Relaxed structures: Cmcm TiSi2(010) on Ia-3d Gd3Ga5O12(110)

9 cells of TiSi2(010) on 1 of Gd3Ga5O12(110), with [001] along [1-1-1]; the film is strained by −0.2% and −4.8% in the plane and +1.9% along its normal. The learned potential PET-MAD placed the film on the substrate, for up to three pairs of terminations. DFT then relaxed up to 6 Å on each side of the interface, with the rest of the substrate held and the rest of the film rigid, and the same atoms of each slab alone.

The interface (50 Ga, 30 Gd, 120 O, 72 Si and 36 Ti atoms), relaxed in r2SCAN+rVV10:
308
Lattice="10.6699 0 0 -3.5566 10.0597 0 0 0 50.4" pbc="T T F"
O 2.558 2.527 7.597
Ga 4.101 2.231 8.3
Gd 6.317 5.036 8.292
O 5.384 1.04 8.398
O -0.431 5.063 8.594
O 2.324 5.173 8.667
O 9.82 1.316 8.86
Gd 0.987 3.292 8.885
O 2.633 8.533 8.945
Gd 0.984 6.769 9.128
Ga 8.159 1.786 9.209
O 7.632 3.525 9.215
O 4.854 3.746 9.225
O 4.887 6.441 9.261
Ga 4.285 8.15 9.271
O 7.589 6.216 9.355
O 0.237 8.874 9.832
O 1.493 1.213 9.948
Ga -1.655 5.09 10.036
Ga 1.756 10.021 9.957
Ga 3.515 4.997 10.084
Ga -0.006 0.18 10.223
O 5.544 8.968 10.26
O 7.108 1.03 10.461
O -0.556 3.704 10.922
O 2.283 3.663 10.856
O -0.488 6.433 10.908
O 2.34 6.364 10.983
O 4.425 1.456 11.12
Ga -0.853 8.244 11.129
O -2.669 8.691 11.12
Ga 2.607 1.884 11.203
Gd 6.222 3.088 11.204
Gd 6.348 6.922 11.16
O 4.835 4.967 11.585
O 7.639 5.021 11.637
O 2.268 9.328 11.871
O 10.116 0.771 11.955
Ga 9.744 2.553 12.292
Gd 0.887 5.028 12.267
Ga 2.666 7.582 12.306
Gd 7.974 0 12.361
O 4.483 7.755 12.643
O 7.961 2.329 12.693
O 2.253 1.328 12.929
O -0.488 8.732 12.898
Gd 4.437 0.616 13.321
Ga 4.441 4.418 13.318
Ga 8.013 5.634 13.332
O 5.445 2.856 13.361
O 7.011 7.202 13.355
Gd -2.647 9.424 13.37
O 0.122 3.26 13.617
O 1.656 6.8 13.617
O 2.649 4.153 13.711
O -0.871 5.906 13.711
O 6.644 0.593 14.203
O 5.804 9.467 14.203
Ga 1.778 2.515 14.438
Ga 7.113 2.515 14.438
Ga 0 7.545 14.438
Ga 5.335 7.545 14.438
O 7.582 4.437 14.673
O 4.866 5.622 14.673
O 0.908 0.876 15.165
O 0.871 9.183 15.165
O 3.435 1.77 15.258
O -1.656 8.29 15.258
Ga 9.781 0.629 15.527
O 8.769 2.177 15.493
Gd -0.889 4.401 15.527
Gd 2.668 5.659 15.527
O 3.679 7.883 15.493
Ga 2.667 9.431 15.527
O 1.309 3.68 15.985
O 0.469 6.38 15.985
O 6.243 2.705 16.22
O 6.206 7.355 16.22
Gd 2.667 0 16.616
Ga 4.446 2.515 16.616
Gd 6.224 5.03 16.616
Ga -2.667 7.545 16.616
O 4.026 4.272 17.011
O 8.423 5.787 17.011
O 9.415 0.054 17.246
O 3.033 10.006 17.246
Gd 8.002 1.886 17.705
Ga 0.889 3.144 17.705
O -0.908 3.581 17.738
O 2.686 6.479 17.738
Ga 0.889 6.916 17.705
Gd 4.446 8.174 17.705
O 4.08 1.313 17.974
O -2.302 8.747 17.974
O 1.255 1.367 18.067
O 0.524 8.693 18.067
O 7.236 3.947 18.559
O 5.213 6.113 18.559
Ga 0 0 18.794
Ga 5.335 0 18.794
Ga -1.778 5.03 18.794
Ga 3.557 5.03 18.794
O 1.901 3.947 19.029
O -0.122 6.113 19.029
O 6.59 1.367 19.521
O 5.859 8.693 19.521
O 9.415 1.313 19.614
O 3.033 8.747 19.614
O 4.427 3.581 19.849
O 8.021 6.479 19.849
Gd 2.668 1.886 19.883
Ga 6.224 3.144 19.883
Ga 6.224 6.916 19.883
Gd -0.889 8.174 19.883
O 4.08 0.054 20.341
O -2.302 10.006 20.341
O -1.309 4.272 20.576
O 3.088 5.787 20.576
Gd 8.002 0 20.972
Ga -0.889 2.515 20.972
Gd 0.889 5.03 20.972
Ga 2.668 7.545 20.972
O 0.908 2.705 21.367
O 0.871 7.355 21.367
O 6.644 3.68 21.602
O 5.804 6.38 21.602
Ga 4.446 0.629 22.061
O 3.435 2.177 22.094
Gd 4.446 4.401 22.061
Gd 8.002 5.659 22.061
O -1.656 7.883 22.094
Ga -2.667 9.431 22.061
O 8.769 1.77 22.329
O 3.679 8.29 22.329
O 6.243 0.876 22.423
O 6.206 9.183 22.423
O 2.247 4.437 22.915
O -0.469 5.622 22.915
Ga 1.778 2.515 23.15
Ga 7.113 2.515 23.15
Ga 0 7.545 23.15
Ga 5.335 7.545 23.15
O 1.309 0.593 23.385
O 0.469 9.467 23.385
O 7.984 4.153 23.877
O 4.464 5.906 23.877
O 5.457 3.26 23.97
O 6.991 6.8 23.97
Gd 9.76 0.649 24.213
O 0.116 2.847 24.188
Ga -0.884 4.402 24.235
Ga 2.662 5.668 24.224
O 1.658 7.216 24.2
Gd 2.663 9.419 24.267
O 7.545 1.355 24.675
O 4.869 8.691 24.68
O 2.644 2.333 24.892
O -0.87 7.75 24.924
Gd 2.646 0.004 25.302
Ga 4.415 2.541 25.302
Gd 6.234 5.01 25.342
Ga -2.646 7.516 25.332
O 4.781 0.776 25.713
O -3.051 9.291 25.714
O -0.516 4.995 25.926
O 2.338 5.067 25.921
O 9.7 1.455 26.417
Ga 7.909 1.933 26.373
Gd 0.973 3.185 26.387
Gd 0.905 6.984 26.443
Ga 4.461 8.032 26.355
O 2.705 8.59 26.496
O 4.819 3.65 26.705
O 7.691 6.335 26.711
O 7.618 3.674 26.827
O 4.851 6.298 26.796
O 1.706 1.129 27.274
Ga 0.075 0.086 27.363
O 0.087 8.988 27.375
Ga 5.009 0.207 27.523
Ga -1.726 5.034 27.526
Ga 3.584 4.973 27.518
O 6.727 1.064 27.58
O 5.693 8.762 27.552
O 2.211 6.226 28.243
O 2.287 3.709 28.258
O -0.364 3.834 28.255
O -0.409 6.326 28.254
Gd 6.342 6.764 28.644
Gd 6.18 3.136 28.675
O 4.38 1.528 28.887
O 10.255 0.663 29.036
Ga 2.357 1.888 28.997
Gd 4.554 10.01 28.982
O 4.804 4.957 29.104
Ti 1.051 5.208 29.127
Ga -0.548 8.119 29.104
O 7.738 4.996 29.168
O -2.525 8.144 29.201
O 8.117 2.143 29.512
Ga -0.653 2.513 29.502
Ti 4.263 1.582 31.049
Ti 4.475 4.969 31.017
Ti 7.887 4.94 31.08
Ti -2.667 8.264 31.1
Ti 0.85 1.589 31.296
Ti 0.865 8.193 31.293
Ti 7.985 1.692 31.442
Ti 4.203 8.194 31.435
Si 2.394 6.246 31.459
Si 2.579 10.017 31.541
Si 2.468 3.563 31.6
Si -0.869 6.398 31.734
Si 6.114 3.259 31.814
Si 6.155 6.653 31.782
Si -0.938 9.919 31.772
Si 6.1 9.885 31.782
Si -0.881 3.467 31.885
Si 4.3 3.256 33.248
Si 0.866 6.559 33.304
Si 4.305 6.572 33.295
Si 7.956 6.612 33.318
Si -2.752 9.943 33.348
Si 0.865 9.972 33.283
Si 0.861 3.303 33.368
Si 7.928 3.311 33.416
Si 4.307 9.97 33.359
Ti 2.595 1.551 34.023
Ti 6.122 1.615 34.042
Ti 9.715 1.595 34.042
Ti 6.123 4.943 34.026
Ti -0.945 8.293 34.032
Ti 6.139 8.269 34.029
Ti 2.614 4.92 34.068
Ti -0.968 4.96 34.097
Ti 2.576 8.296 34.073
Si 0.809 1.576 36.006
Si 4.368 1.586 36.006
Si 7.924 1.589 36.013
Si 0.818 4.938 36.034
Si 4.366 4.933 36.026
Si 7.922 4.946 36.031
Si -2.746 8.29 36.002
Si 0.821 8.291 36.013
Si 4.362 8.285 36.013
Si -0.963 3.263 36.076
Si 2.588 3.251 36.065
Si 6.141 3.267 36.068
Si -0.958 6.624 36.078
Si 2.588 6.613 36.067
Si 6.142 6.613 36.065
Si -0.963 9.963 36.065
Si 2.591 9.973 36.068
Si 6.141 9.962 36.06
Ti 0.811 3.26 38.043
Ti 4.368 3.26 38.043
Ti 7.924 3.26 38.043
Ti 0.811 6.614 38.043
Ti 4.368 6.614 38.043
Ti 7.925 6.614 38.043
Ti -2.745 9.967 38.043
Ti 0.811 9.967 38.043
Ti 4.368 9.967 38.043
Si 2.589 1.584 38.714
Si 6.146 1.584 38.714
Si 9.703 1.584 38.714
Si -0.967 4.937 38.714
Si 2.589 4.937 38.714
Si 6.146 4.937 38.714
Si -0.967 8.29 38.714
Si 2.589 8.29 38.714
Si 6.146 8.29 38.714
Si 0.814 1.582 40.306
Si 4.37 1.582 40.306
Si 7.927 1.582 40.306
Si 0.814 4.935 40.306
Si 4.371 4.935 40.306
Si 7.927 4.935 40.306
Si -2.743 8.288 40.306
Si 0.814 8.288 40.306
Si 4.37 8.288 40.306
Ti -0.965 3.259 40.88
Ti 2.591 3.259 40.88
Ti 6.148 3.259 40.88
Ti -0.965 6.612 40.88
Ti 2.591 6.612 40.88
Ti 6.148 6.612 40.88
Ti -0.965 9.965 40.88
Ti 2.591 9.965 40.88
Ti 6.148 9.965 40.88
Si 2.595 1.581 42.947
Si 6.152 1.581 42.947
Si 9.709 1.581 42.947
Si 0.821 3.257 42.922
Si 4.377 3.257 42.922
Si 7.934 3.257 42.922
Si -0.961 4.934 42.947
Si 2.595 4.934 42.947
Si 6.152 4.934 42.947
Si 0.821 6.61 42.922
Si 4.377 6.61 42.922
Si 7.934 6.61 42.922
Si -0.961 8.287 42.947
Si 2.595 8.287 42.947
Si 6.152 8.287 42.947
Si -2.736 9.963 42.922
Si 0.821 9.963 42.922
Si 4.377 9.963 42.922

The slab of Ia-3d Gd3Ga5O12(110) alone (50 Ga, 30 Gd and 120 O atoms), relaxed in r2SCAN+rVV10:
200
Lattice="10.6699 0 0 -3.5566 10.0597 0 0 0 35.84" pbc="T T F"
O 2.558 2.527 6.727
Ga 4.101 2.231 7.43
Gd 6.317 5.036 7.423
O 5.384 1.04 7.529
O -0.431 5.063 7.724
O 2.324 5.173 7.797
O 9.82 1.316 7.991
Gd 0.987 3.292 8.015
O 2.633 8.533 8.075
Ga 8.159 1.786 8.339
O 7.632 3.525 8.346
Gd 0.984 6.769 8.258
O 4.854 3.746 8.355
O 4.887 6.441 8.392
Ga 4.285 8.15 8.401
O 7.589 6.216 8.485
O 0.237 8.874 8.962
O 1.493 1.213 9.079
Ga 1.756 10.021 9.087
Ga 3.515 4.997 9.214
Ga -1.655 5.09 9.166
Ga -0.006 0.18 9.354
O 5.544 8.968 9.39
O 7.108 1.03 9.592
O 2.283 3.663 9.986
O -0.488 6.433 10.039
O -0.556 3.704 10.052
O 2.34 6.364 10.114
O 4.425 1.456 10.251
Ga 2.607 1.884 10.334
Gd 6.222 3.088 10.334
Gd 6.348 6.922 10.29
Ga -0.853 8.244 10.26
O -2.669 8.691 10.251
O 4.835 4.967 10.716
O 7.639 5.021 10.768
O 2.268 9.328 11.002
O 10.116 0.771 11.085
Ga 9.744 2.553 11.422
Gd 0.887 5.028 11.398
Ga 2.666 7.582 11.437
Gd 7.974 0 11.492
O 7.961 2.329 11.823
O 4.483 7.755 11.773
O -0.488 8.732 12.029
O 2.253 1.328 12.06
Ga 4.441 4.418 12.448
Gd 4.437 0.616 12.451
O 5.445 2.856 12.491
Ga 8.013 5.634 12.463
O 7.011 7.202 12.485
Gd -2.647 9.424 12.501
O 0.122 3.26 12.748
O 1.656 6.8 12.748
O 2.649 4.153 12.841
O -0.871 5.906 12.841
O 6.644 0.593 13.333
O 5.804 9.467 13.333
Ga 1.778 2.515 13.568
Ga 7.113 2.515 13.568
Ga 0 7.545 13.568
Ga 5.335 7.545 13.568
O 7.582 4.437 13.803
O 4.866 5.622 13.803
O 0.908 0.876 14.295
O 0.871 9.183 14.295
O 3.435 1.77 14.389
O -1.656 8.29 14.389
O 8.769 2.177 14.624
O 3.679 7.883 14.624
Ga 9.781 0.629 14.657
Gd -0.889 4.401 14.657
Gd 2.668 5.659 14.657
Ga 2.667 9.431 14.657
O 1.309 3.68 15.116
O 0.469 6.38 15.116
O 6.243 2.705 15.351
O 6.206 7.355 15.351
Gd 2.667 0 15.746
Ga 4.446 2.515 15.746
Gd 6.224 5.03 15.746
Ga -2.667 7.545 15.746
O 4.026 4.272 16.142
O 8.423 5.787 16.142
O 9.415 0.054 16.377
O 3.033 10.006 16.377
Gd 8.002 1.886 16.835
Ga 0.889 3.144 16.835
Ga 0.889 6.916 16.835
Gd 4.446 8.174 16.835
O -0.908 3.581 16.869
O 2.686 6.479 16.869
O 4.08 1.313 17.104
O -2.302 8.747 17.104
O 1.255 1.367 17.197
O 0.524 8.693 17.197
O 7.236 3.947 17.689
O 5.213 6.113 17.689
Ga 0 0 17.924
Ga 5.335 0 17.924
Ga -1.778 5.03 17.924
Ga 3.557 5.03 17.924
O 1.901 3.947 18.159
O -0.122 6.113 18.159
O 9.415 1.313 18.745
O 6.59 1.367 18.651
O 3.033 8.747 18.745
O 5.859 8.693 18.651
Gd 2.668 1.886 19.013
Ga 6.224 3.144 19.013
O 4.427 3.581 18.98
O 8.021 6.479 18.98
Ga 6.224 6.916 19.013
Gd -0.889 8.174 19.013
O 4.08 0.054 19.472
O -2.302 10.006 19.472
O -1.309 4.272 19.707
O 3.088 5.787 19.707
Gd 8.002 0 20.102
Ga -0.889 2.515 20.102
Gd 0.889 5.03 20.102
Ga 2.668 7.545 20.102
O 0.908 2.705 20.498
O 0.871 7.355 20.498
O 6.644 3.68 20.733
O 5.804 6.38 20.733
Ga 4.446 0.629 21.191
O 3.435 2.177 21.225
Gd 4.446 4.401 21.191
Gd 8.002 5.659 21.191
O -1.656 7.883 21.225
Ga -2.667 9.431 21.191
O 8.769 1.77 21.46
O 3.679 8.29 21.46
O 6.243 0.876 21.553
O 6.206 9.183 21.553
O 2.247 4.437 22.045
O -0.469 5.622 22.045
Ga 1.778 2.515 22.28
Ga 7.113 2.515 22.28
Ga 0 7.545 22.28
Ga 5.335 7.545 22.28
O 1.309 0.593 22.515
O 0.469 9.467 22.515
O 7.984 4.153 23.007
O 4.464 5.906 23.007
O 5.457 3.26 23.101
O 6.991 6.8 23.101
Gd 2.71 9.405 23.328
Gd 9.77 0.59 23.414
O 0.104 2.836 23.364
Ga -0.875 4.405 23.389
Ga 2.669 5.655 23.374
O 1.669 7.21 23.366
O 7.588 1.344 23.803
O 4.81 8.632 23.934
O -0.877 7.784 24.033
O 2.6 2.349 24.057
Gd 2.654 0.012 24.36
Ga 4.367 2.648 24.419
Gd 6.292 5.001 24.439
Ga -2.66 7.566 24.412
O 4.774 0.887 24.751
O -3.062 9.309 24.947
O -0.476 4.985 25.1
O 2.342 5.036 25.073
Ga 7.988 1.915 25.487
O 2.574 8.867 25.531
O 9.76 1.397 25.635
Gd 0.946 3.234 25.604
Gd 1.087 6.923 25.676
Ga 4.227 7.963 25.729
O 4.847 3.681 25.847
O 5.146 6.361 25.775
O 7.803 6.369 25.783
O 7.654 3.638 25.917
Ga 5.224 0.21 26.407
O 0.098 9.106 26.423
O 1.681 1.107 26.53
Ga 10.65 0.013 26.726
Ga -1.64 5.099 26.707
O 6.937 1.074 26.805
Ga 3.699 5.124 26.777
O 2.935 6.838 26.963
O 5.333 8.867 27.012
O 2.512 3.658 27.335
O -0.483 6.56 27.309
Ga -1.156 8.193 27.348
Ga 2.995 1.961 27.455
O -0.429 3.754 27.451
Gd 6.428 6.732 27.582
Gd 6.271 3.372 27.783
O -2.782 8.658 27.814
O 4.607 1.315 27.867
O 7.751 5.054 28.107
O 4.996 5.095 28.183
O 9.93 0.842 28.367
Gd 7.885 0.085 28.461
Ga 9.42 2.603 28.451
O 7.812 2.221 29.161

The strained slab of Cmcm TiSi2(010) alone (72 Si and 36 Ti atoms), relaxed in r2SCAN+rVV10:
108
Lattice="10.6699 0 0 -3.5566 10.0597 0 0 0 25.6" pbc="T T F"
Si 2.596 9.968 6.093
Si -1.035 3.261 6.233
Si 6.104 6.634 6.253
Ti 4.453 1.547 6.933
Ti 0.703 1.606 6.938
Ti 7.881 1.566 6.855
Ti 0.723 4.918 6.926
Ti 4.407 4.931 6.928
Ti 7.894 4.965 6.865
Ti -2.832 8.305 6.928
Ti 0.88 8.335 6.922
Ti 4.325 8.308 6.863
Si 2.569 3.243 7.367
Si -0.996 6.641 7.41
Si 2.584 6.603 7.423
Si -0.984 9.983 7.357
Si 6.16 3.267 7.468
Si 6.091 9.972 7.47
Si 8.089 3.267 8.808
Si 4.511 6.594 8.82
Si 7.763 6.647 8.834
Si 4.195 9.971 8.85
Si 0.651 3.266 8.851
Si 0.922 9.972 8.868
Si 4.346 3.261 8.997
Si 0.793 6.62 8.994
Si -2.755 9.974 8.987
Ti 2.569 4.939 9.65
Ti 9.663 1.529 9.711
Ti 2.57 1.589 9.656
Ti 6.158 1.65 9.707
Ti 6.173 4.883 9.706
Ti -1.015 5.012 9.704
Ti 2.605 8.226 9.7
Ti -0.98 8.302 9.652
Ti 6.093 8.353 9.709
Si 0.79 1.593 11.642
Si 4.358 1.588 11.639
Si 0.79 4.942 11.639
Si 4.36 4.941 11.638
Si -2.767 8.299 11.641
Si 0.801 8.298 11.638
Si 7.91 1.591 11.654
Si -0.986 3.268 11.698
Si 2.57 3.267 11.696
Si 6.142 3.265 11.718
Si 7.913 4.947 11.653
Si -0.99 6.626 11.708
Si 2.582 6.613 11.707
Si 6.131 6.618 11.699
Si 4.351 8.291 11.653
Si -0.978 9.973 11.698
Si 2.578 9.971 11.695
Si 6.122 9.972 11.719
Ti 0.796 3.267 13.68
Ti 4.353 3.267 13.68
Ti 7.91 3.267 13.68
Ti 0.796 6.62 13.68
Ti 4.353 6.62 13.68
Ti 7.91 6.62 13.68
Ti -2.76 9.973 13.68
Ti 0.796 9.973 13.68
Ti 4.353 9.973 13.68
Si 2.575 1.59 14.351
Si 6.131 1.59 14.351
Si 9.688 1.59 14.351
Si -0.982 4.944 14.351
Si 2.575 4.944 14.351
Si 6.131 4.944 14.351
Si -0.982 8.297 14.351
Si 2.575 8.297 14.351
Si 6.131 8.297 14.351
Si 0.799 1.588 15.944
Si 4.356 1.588 15.944
Si 7.912 1.588 15.944
Si 0.799 4.942 15.944
Si 4.356 4.942 15.944
Si 7.912 4.942 15.944
Si -2.758 8.295 15.944
Si 0.799 8.295 15.944
Si 4.356 8.295 15.944
Ti -0.98 3.265 16.518
Ti 2.576 3.265 16.518
Ti 6.133 3.265 16.518
Ti -0.98 6.619 16.518
Ti 2.576 6.619 16.518
Ti 6.133 6.619 16.518
Ti -0.98 9.972 16.518
Ti 2.576 9.972 16.518
Ti 6.133 9.972 16.518
Si 2.58 1.587 18.585
Si 6.137 1.587 18.585
Si 9.694 1.587 18.585
Si 0.806 3.263 18.559
Si 4.362 3.263 18.559
Si 7.919 3.263 18.559
Si -0.976 4.941 18.585
Si 2.58 4.941 18.585
Si 6.137 4.941 18.585
Si 0.806 6.617 18.559
Si 4.362 6.617 18.559
Si 7.919 6.617 18.559
Si -0.976 8.294 18.585
Si 2.58 8.294 18.585
Si 6.137 8.294 18.585
Si -2.751 9.97 18.559
Si 0.806 9.97 18.559
Si 4.362 9.97 18.559

The interface (50 Ga, 30 Gd, 120 O, 72 Si and 36 Ti atoms), relaxed in r2SCAN+rVV10:
308
Lattice="10.6699 0 0 -3.5566 10.0597 0 0 0 50.4" pbc="T T F"
O 2.558 2.527 7.459
Ga 4.101 2.231 8.162
Gd 6.317 5.036 8.155
O 5.384 1.04 8.26
O -0.431 5.063 8.456
O 2.324 5.173 8.529
O 9.82 1.316 8.723
Gd 0.987 3.292 8.747
O 2.633 8.533 8.807
Gd 0.984 6.769 8.99
Ga 8.159 1.786 9.071
O 7.632 3.525 9.078
O 4.854 3.746 9.087
O 4.887 6.441 9.123
Ga 4.285 8.15 9.133
O 7.589 6.216 9.217
O 0.237 8.874 9.694
O 1.493 1.213 9.81
Ga 1.756 10.021 9.819
Ga 3.515 4.997 9.946
Ga -1.655 5.09 9.898
Ga -0.006 0.18 10.085
O 5.544 8.968 10.122
O 7.108 1.03 10.324
O 2.283 3.663 10.718
O -0.556 3.704 10.784
O -0.488 6.433 10.771
O 2.34 6.364 10.845
O 4.425 1.456 10.983
Gd 6.348 6.922 11.022
Ga -0.853 8.244 10.991
O -2.669 8.691 10.983
Ga 2.607 1.884 11.066
Gd 6.222 3.088 11.066
O 4.835 4.967 11.447
O 7.639 5.021 11.5
O 2.268 9.328 11.733
O 10.116 0.771 11.817
Gd 0.887 5.028 12.13
Gd 7.974 0 12.223
Ga 9.744 2.553 12.154
Ga 2.666 7.582 12.169
O 4.483 7.755 12.505
O 7.961 2.329 12.555
O 2.253 1.328 12.792
O -0.488 8.732 12.761
Gd 4.437 0.616 13.183
O 5.445 2.856 13.223
Ga 4.441 4.418 13.18
Ga 8.013 5.634 13.194
O 7.011 7.202 13.217
Gd -2.647 9.424 13.233
O 0.122 3.26 13.48
O 1.656 6.8 13.48
O 2.649 4.153 13.573
O -0.871 5.906 13.573
O 6.644 0.593 14.065
O 5.804 9.467 14.065
Ga 1.778 2.515 14.3
Ga 7.113 2.515 14.3
Ga 0 7.545 14.3
Ga 5.335 7.545 14.3
O 7.582 4.437 14.535
O 4.866 5.622 14.535
O 0.908 0.876 15.027
O 0.871 9.183 15.027
O 3.435 1.77 15.121
O -1.656 8.29 15.121
Ga 9.781 0.629 15.389
O 8.769 2.177 15.356
Gd -0.889 4.401 15.389
Gd 2.668 5.659 15.389
O 3.679 7.883 15.356
Ga 2.667 9.431 15.389
O 1.309 3.68 15.847
O 0.469 6.38 15.847
O 6.243 2.705 16.083
O 6.206 7.355 16.083
Gd 2.667 0 16.478
Ga 4.446 2.515 16.478
Gd 6.224 5.03 16.478
Ga -2.667 7.545 16.478
O 4.026 4.272 16.874
O 8.423 5.787 16.874
O 9.415 0.054 17.109
O 3.033 10.006 17.109
Gd 8.002 1.886 17.567
Ga 0.889 3.144 17.567
O -0.908 3.581 17.601
O 2.686 6.479 17.601
Ga 0.889 6.916 17.567
Gd 4.446 8.174 17.567
O 4.08 1.313 17.836
O -2.302 8.747 17.836
O 1.255 1.367 17.929
O 0.524 8.693 17.929
O 7.236 3.947 18.421
O 5.213 6.113 18.421
Ga 0 0 18.656
Ga 5.335 0 18.656
Ga -1.778 5.03 18.656
Ga 3.557 5.03 18.656
O 1.901 3.947 18.891
O -0.122 6.113 18.891
O 6.59 1.367 19.383
O 5.859 8.693 19.383
O 9.415 1.313 19.477
O 3.033 8.747 19.477
Gd 2.668 1.886 19.745
Ga 6.224 3.144 19.745
O 4.427 3.581 19.712
O 8.021 6.479 19.712
Ga 6.224 6.916 19.745
Gd -0.889 8.174 19.745
O 4.08 0.054 20.203
O -2.302 10.006 20.203
O -1.309 4.272 20.439
O 3.088 5.787 20.439
Gd 8.002 0 20.834
Ga -0.889 2.515 20.834
Gd 0.889 5.03 20.834
Ga 2.668 7.545 20.834
O 0.908 2.705 21.23
O 0.871 7.355 21.23
O 6.644 3.68 21.465
O 5.804 6.38 21.465
Ga 4.446 0.629 21.923
Gd 4.446 4.401 21.923
Gd 8.002 5.659 21.923
Ga -2.667 9.431 21.923
O 3.435 2.177 21.957
O -1.656 7.883 21.957
O 8.769 1.77 22.192
O 3.679 8.29 22.192
O 6.243 0.876 22.285
O 6.206 9.183 22.285
O 2.247 4.437 22.777
O -0.469 5.622 22.777
Ga 1.778 2.515 23.012
Ga 7.113 2.515 23.012
Ga 0 7.545 23.012
Ga 5.335 7.545 23.012
O 1.309 0.593 23.247
O 0.469 9.467 23.247
O 7.984 4.153 23.739
O 4.464 5.906 23.739
O 5.457 3.26 23.832
O 6.991 6.8 23.832
Gd 9.794 0.617 24.11
O 0.112 2.86 24.071
Ga -0.881 4.411 24.111
Ga 2.652 5.673 24.107
O 1.639 7.213 24.114
Gd 2.671 9.411 24.079
O 7.594 1.344 24.507
O 4.845 8.654 24.556
O 2.636 2.321 24.759
O -0.855 7.748 24.797
Ga 4.405 2.534 25.15
Gd 6.219 5.016 25.181
Ga -2.64 7.538 25.173
Gd -0.924 10.057 25.182
O 4.798 0.759 25.512
O -3.066 9.291 25.564
O -0.52 5.061 25.806
O 2.315 5.165 25.853
Ga 8.047 1.938 26.184
Ga 4.436 8.024 26.233
O 9.793 1.368 26.318
Gd 0.943 3.133 26.322
O 2.669 8.585 26.345
Gd 0.825 6.886 26.397
O 4.815 3.688 26.508
O 7.712 6.299 26.519
O 7.595 3.658 26.602
O 4.862 6.315 26.758
O 1.756 1.08 27.238
O 0.146 8.926 27.226
Ga 1.686 10.053 27.169
O 6.864 1.043 27.297
Ga 3.461 5.022 27.435
Ga 8.901 4.96 27.357
O 5.574 8.847 27.439
Ga -3.35 10.041 27.414
O 2.434 3.511 27.907
O -0.56 3.661 27.925
Gd 6.077 3.114 28.325
O 2.325 6.541 28.27
O -2.556 8.543 28.311
Gd 6.523 6.987 28.37
O -0.719 6.35 28.485
O 4.752 1.094 28.682
Gd 8.104 0.057 28.872
Ga 2.537 1.916 28.866
O 7.365 4.962 28.883
Ga -0.762 8.445 28.864
O 4.514 4.747 29.028
O 10.197 0.797 29.097
O 8.002 2.254 29.303
Ga -0.766 2.659 29.382
Si 2.142 6.932 29.878
Si -0.469 6.153 30.23
Si 4.998 0.75 30.393
Si 3.886 4.197 30.523
Si 7.216 5.083 30.63
Si 7.937 1.944 31.042
Si 5.679 8.469 31.124
Si -1.667 9.713 31.087
Si 0.732 2.984 31.312
Ti 0.416 8.483 31.393
Ti 2.885 1.909 31.541
Ti 10.282 0.687 31.56
Ti 7.993 7.395 31.638
Ti -1.413 4.082 31.737
Ti 1.696 5.199 31.658
Ti 4.9 6.218 31.673
Ti 3.511 9.671 31.666
Ti 5.916 3.054 31.782
Si 3.431 0.164 33.527
Si 1.059 6.877 33.522
Si 8.735 0.165 33.606
Si 1.259 1.276 33.588
Si 6.568 1.298 33.602
Si 9.754 2.393 33.605
Si 2.261 3.532 33.603
Si 3.243 5.76 33.634
Si 8.58 5.764 33.607
Si 6.406 6.858 33.64
Si -1.092 7.984 33.583
Si 4.216 7.976 33.556
Si 2.02 9.1 33.59
Si 7.372 9.1 33.567
Si 4.402 2.403 33.663
Si 7.582 3.535 33.671
Si 5.408 4.648 33.656
Si 0.088 4.663 33.672
Ti 4.999 0.713 35.628
Ti 8.169 1.839 35.647
Ti 0.667 2.953 35.627
Ti -0.519 6.329 35.648
Ti 2.628 7.44 35.62
Ti 5.798 8.559 35.611
Ti -1.705 9.671 35.59
Ti 3.815 4.082 35.664
Ti 6.992 5.203 35.673
Si 10.343 0.728 36.26
Si 2.835 1.845 36.26
Si 5.996 2.963 36.26
Si 9.158 4.081 36.26
Si 1.649 5.199 36.26
Si 4.811 6.316 36.26
Si 7.972 7.434 36.26
Si 0.464 8.552 36.26
Si 3.625 9.67 36.26
Si 3.427 0.169 37.832
Si 6.589 1.287 37.832
Si 9.75 2.405 37.832
Si 2.242 3.522 37.832
Si 5.403 4.64 37.832
Si 8.565 5.758 37.832
Si 1.056 6.876 37.832
Si 4.218 7.993 37.832
Si 7.379 9.111 37.832
Ti 8.763 0.169 38.453
Ti 1.255 1.287 38.453
Ti 4.416 2.404 38.453
Ti 7.577 3.522 38.453
Ti 0.069 4.64 38.453
Ti 3.23 5.758 38.453
Ti 6.392 6.875 38.453
Ti -1.117 7.993 38.453
Ti 2.045 9.111 38.453
Si 5.009 0.731 40.438
Si 8.17 1.849 40.438
Si 0.662 2.966 40.438
Si 3.823 4.084 40.438
Si 6.985 5.202 40.438
Si -0.524 6.32 40.438
Si 2.638 7.438 40.438
Si 5.799 8.555 40.438
Si -1.709 9.673 40.438
Si 10.344 0.732 40.498
Si 2.835 1.85 40.498
Si 5.997 2.968 40.498
Si 9.158 4.086 40.498
Si 1.65 5.203 40.498
Si 4.811 6.321 40.498
Si 7.973 7.439 40.498
Si 0.464 8.557 40.498
Si 3.626 9.675 40.498
Ti 3.427 0.172 42.44
Ti 6.589 1.289 42.44
Ti 9.75 2.407 42.44
Ti 2.242 3.525 42.44
Ti 5.403 4.643 42.44
Ti 8.565 5.76 42.44
Ti 1.056 6.878 42.44
Ti 4.218 7.996 42.44
Ti 7.379 9.114 42.44
Si 8.762 0.171 43.097
Si 1.254 1.289 43.097
Si 4.415 2.407 43.097
Si 7.577 3.525 43.097
Si 0.068 4.642 43.097
Si 3.23 5.76 43.097
Si 6.391 6.878 43.097
Si -1.117 7.995 43.097
Si 2.044 9.113 43.097
